Relaxed structures: Fm-3m PrH2(110) on Pm-3m ScRh3(110)

1 cell of PrH2(110) on 1 of ScRh3(110), with [1-10] along [001]; the film is strained by −0.7% and −0.7% in the plane and +0.4% along its normal. The learned potential PET-MAD placed the film on the substrate, for up to three pairs of terminations. DFT then relaxed up to 6 Å on each side of the interface, with the rest of the substrate held and the rest of the film rigid, and the same atoms of each slab alone.

The interface (12 H, 6 Pr, 15 Rh and 5 Sc atoms), relaxed in r2SCAN+rVV10:
38
Lattice="3.8909 0 0 0 5.5025 0 0 0 38.4" pbc="T T F"
Sc 0.005 2.753 7.172
Rh 0.004 5.499 7.205
Rh 1.948 1.361 8.44
Rh 1.948 4.136 8.441
Rh 0.002 2.75 9.792
Sc 0 0.001 9.859
Rh 1.946 1.377 11.195
Rh 1.945 4.119 11.194
Rh 0 0 12.567
Sc 0 2.751 12.567
Rh 1.945 1.376 13.942
Rh 1.945 4.127 13.942
Rh 3.89 2.752 15.315
Sc 3.89 0 15.359
Rh 1.944 1.389 16.715
Rh 1.944 4.114 16.715
Rh 3.889 0 18.091
Sc 3.889 2.751 18.072
Rh 1.943 1.429 19.413
Rh 1.943 4.073 19.413
H 1.94 1.433 21.126
H 1.94 4.068 21.126
Pr 3.886 5.502 21.074
H 3.882 1.392 23.066
Pr 1.937 2.75 23.052
H 3.882 4.109 23.066
H 1.936 1.386 25.029
H 1.935 4.115 25.029
Pr 3.881 5.502 25.027
H 3.879 1.335 26.981
Pr 1.937 2.75 26.971
H 3.877 4.165 26.98
H 1.929 1.394 28.996
H 1.933 4.108 28.998
Pr 3.879 5.502 29.028
Pr 1.939 2.754 30.832
H 3.883 1.413 31.078
H 3.879 4.084 31.068

The strained slab of Fm-3m PrH2(110) alone (12 H and 6 Pr atoms), relaxed in r2SCAN+rVV10:
18
Lattice="3.8909 0 0 0 5.5025 0 0 0 24" pbc="T T F"
H 1.934 1.325 7.078
H 1.934 4.168 7.077
Pr 3.879 5.498 7.287
Pr 1.934 2.746 9.046
H 3.879 1.376 9.067
H 3.879 4.117 9.067
H 1.935 1.395 11.057
H 1.934 4.097 11.057
Pr 3.88 5.497 11.057
H 3.879 1.33 13.013
Pr 1.937 2.745 13.002
H 3.877 4.161 13.012
H 1.929 1.389 15.028
H 1.933 4.103 15.03
Pr 3.879 5.497 15.059
Pr 1.939 2.749 16.864
H 3.883 1.409 17.109
H 3.879 4.08 17.1

The interface (12 H, 6 Pr, 15 Rh and 5 Sc atoms), relaxed in r2SCAN+rVV10:
38
Lattice="3.8909 0 0 0 5.5025 0 0 0 38.4" pbc="T T F"
Rh 1.945 1.411 7.045
Rh 1.947 4.089 7.045
Rh 0.001 2.753 8.239
Sc 0.003 0.004 8.281
Rh 1.947 1.361 9.658
Rh 1.946 4.144 9.659
Rh 0.001 0.002 11.036
Sc 0.002 2.757 11.018
Rh 1.945 1.376 12.396
Rh 1.945 4.127 12.396
Sc 0 0 13.772
Rh 0 2.751 13.772
Rh 1.945 1.358 15.134
Rh 1.945 4.144 15.134
Sc 3.89 2.75 16.41
Rh 3.89 5.501 16.601
Rh 1.944 1.336 17.962
Rh 1.944 4.159 17.962
Rh 3.889 2.747 18.985
Sc 3.888 5.497 19.418
Pr 1.94 2.744 21.111
H 3.885 1.237 21.219
H 3.885 4.251 21.218
H 1.938 1.378 23.182
H 1.938 4.108 23.182
Pr 3.883 5.494 23.184
H 3.882 1.365 25.178
Pr 1.937 2.743 25.174
H 3.882 4.12 25.178
H 1.933 1.406 27.124
H 1.935 4.078 27.125
Pr 3.883 5.493 27.114
H 3.879 1.349 29.142
H 3.876 4.137 29.14
Pr 1.935 2.742 29.171
Pr 3.886 5.497 30.976
H 1.935 1.325 31.212
H 1.939 4.157 31.221
